Relaxed structures: Pna21 MgGeN2(100) on Pmc21 AlInN2(010) [wurtzite (10-10)]

1 cell of MgGeN2(100) on 2 of AlInN2(010), with [001] along [001]; the film is strained by +4.0% and −0.3% in the plane and −0.6% along its normal. The learned potential PET-MAD placed the film on the substrate, for up to three pairs of terminations. DFT then relaxed up to 6 Å on each side of the interface, with the rest of the substrate held and the rest of the film rigid, and the same atoms of each slab alone.

The interface (16 Al, 14 Ge, 16 In, 14 Mg and 60 N atoms), relaxed in r2SCAN+rVV10:
120
Lattice="0 5.3682 0 -6.5761 0 0 0 0 53.76" pbc="T T F"
N -3.288 3.134 6.806
N 0 3.134 6.806
In -3.29 5.17 6.964
In -0.002 5.17 6.964
Al -4.932 2.661 7.589
Al -1.644 2.661 7.589
N -4.934 0.783 7.828
N -1.646 0.783 7.828
N -4.933 3.475 9.354
N -1.645 3.475 9.354
Al -4.932 5.346 9.569
Al -1.644 5.346 9.569
N -3.289 0.509 10.384
N -0.001 0.509 10.384
In -3.289 2.694 10.448
In -0.001 2.694 10.448
In -3.288 5.364 12.479
In 0 5.364 12.479
N -3.288 3.183 12.558
N 0 3.183 12.558
Al -4.932 2.673 13.422
Al -1.644 2.673 13.422
N -4.932 0.796 13.574
N -1.644 0.796 13.574
N -4.932 3.481 15.118
N -1.644 3.481 15.118
Al -4.932 5.357 15.271
Al -1.644 5.357 15.271
N -3.288 0.499 16.134
N 0 0.499 16.134
In -3.288 2.68 16.214
In 0 2.68 16.214
In -3.288 5.364 18.241
In 0 5.364 18.241
N -3.288 3.183 18.32
N 0 3.183 18.32
Al -4.932 2.673 19.184
Al -1.644 2.673 19.184
N -4.932 0.796 19.337
N -1.644 0.796 19.337
N -4.932 3.481 20.88
N -1.644 3.481 20.88
Al -4.932 5.357 21.033
Al -1.644 5.357 21.033
N -3.288 0.499 21.896
N 0 0.499 21.896
In -3.288 2.68 21.976
In 0 2.68 21.976
In -6.574 0.006 24.018
In -3.288 5.36 23.996
N -3.283 3.187 24.063
N -0.001 3.188 24.075
Al -4.923 2.678 24.922
Al -1.649 2.675 24.934
N -4.909 0.802 25.106
N -1.664 0.798 25.103
N -4.915 3.495 26.598
N -1.655 3.485 26.628
Al -4.963 5.362 26.81
Al -1.608 5.362 26.807
N -0.003 0.5 27.623
In -6.561 2.654 27.677
In -3.3 2.71 27.708
N -3.266 0.497 27.791
Mg -0.013 0.004 29.611
Ge -3.334 0.037 29.651
N -6.499 3.287 29.696
N -3.429 3.495 29.745
N -4.825 0.816 30.423
Ge -4.984 2.7 30.525
N -1.809 0.586 30.589
Mg -1.656 2.725 30.598
N -5.036 3.271 32.302
Mg -4.939 0.047 32.354
Ge -1.668 0.031 32.394
N -1.542 3.517 32.513
N -0.144 0.83 33.116
Ge -0.005 2.719 33.214
Mg -3.3 2.734 33.302
N -3.177 0.599 33.354
N -6.46 3.272 34.992
Ge -3.3 0.038 35.137
Mg -0.02 0.061 35.068
N -3.433 3.524 35.212
N -4.827 0.83 35.864
Ge -4.945 2.719 35.943
Mg -1.653 2.748 36
N -1.777 0.602 36.08
N -5.067 3.287 37.723
Mg -4.941 0.064 37.801
Ge -1.656 0.036 37.861
N -1.54 3.514 37.937
N -0.144 0.84 38.591
Mg -3.309 2.748 38.735
Ge -0.013 2.721 38.665
N -3.172 0.589 38.809
N -6.46 3.272 40.448
Mg -0.02 0.061 40.523
Ge -3.3 0.038 40.593
N -3.433 3.524 40.667
N -4.827 0.83 41.319
Ge -4.945 2.719 41.398
N -1.777 0.602 41.535
Mg -1.653 2.748 41.456
N -5.075 3.281 43.191
Mg -4.946 0.063 43.27
Ge -1.671 0.06 43.322
N -1.533 3.532 43.384
N -0.141 0.839 44.042
Mg -3.272 2.738 44.125
Ge -0.039 2.707 44.086
N -3.195 0.586 44.244
N -6.48 3.302 45.925
Ge -3.204 0.106 46.108
Mg -0.056 0.063 46.066
N -3.389 3.544 46.157
Ge -4.89 2.607 46.464
N -4.83 0.861 46.653
Mg -1.663 2.616 46.86
N -1.742 0.629 46.963

The strained slab of Pna21 MgGeN2(100) alone (14 Ge, 14 Mg and 28 N atoms), relaxed in r2SCAN+rVV10:
56
Lattice="0 5.3682 0 -6.5761 0 0 0 0 30.72" pbc="T T F"
N -6.506 3.322 6.671
Mg -0.016 5.306 6.768
N -3.412 3.548 6.995
Ge -3.359 5.299 7.148
N -4.864 0.86 7.47
Ge -5.044 2.79 7.517
Mg -1.614 2.75 7.564
N -1.771 0.627 7.712
N -5.048 3.263 9.386
Mg -4.967 0.04 9.494
Ge -1.634 0.015 9.539
N -1.531 3.514 9.594
N -0.134 0.836 10.235
Ge -6.572 2.732 10.298
N -3.171 0.594 10.44
Mg -3.301 2.744 10.356
N -6.458 3.27 12.088
Ge -3.299 0.036 12.233
Mg -0.018 0.059 12.164
N -3.432 3.522 12.307
N -4.825 0.827 12.96
Ge -4.943 2.717 13.039
Mg -1.651 2.746 13.096
N -1.776 0.6 13.175
N -5.065 3.285 14.818
Mg -4.939 0.062 14.897
Ge -1.655 0.033 14.956
N -1.538 3.511 15.033
N -0.142 0.838 15.687
Mg -3.308 2.745 15.83
Ge -0.011 2.719 15.76
N -3.171 0.587 15.904
N -6.458 3.27 17.544
Mg -0.018 0.059 17.619
Ge -3.299 0.036 17.688
N -3.432 3.522 17.763
N -4.825 0.827 18.415
Ge -4.943 2.717 18.494
N -1.776 0.6 18.631
Mg -1.651 2.746 18.551
N -5.073 3.278 20.286
Mg -4.944 0.06 20.366
Ge -1.67 0.058 20.418
N -1.531 3.53 20.479
N -0.139 0.837 21.138
Mg -3.27 2.736 21.221
Ge -0.037 2.704 21.181
N -3.193 0.584 21.34
N -6.479 3.3 23.02
Ge -3.202 0.104 23.204
Mg -0.054 0.06 23.162
N -3.387 3.542 23.252
Ge -4.888 2.605 23.559
N -4.829 0.859 23.749
Mg -1.662 2.613 23.956
N -1.741 0.626 24.058
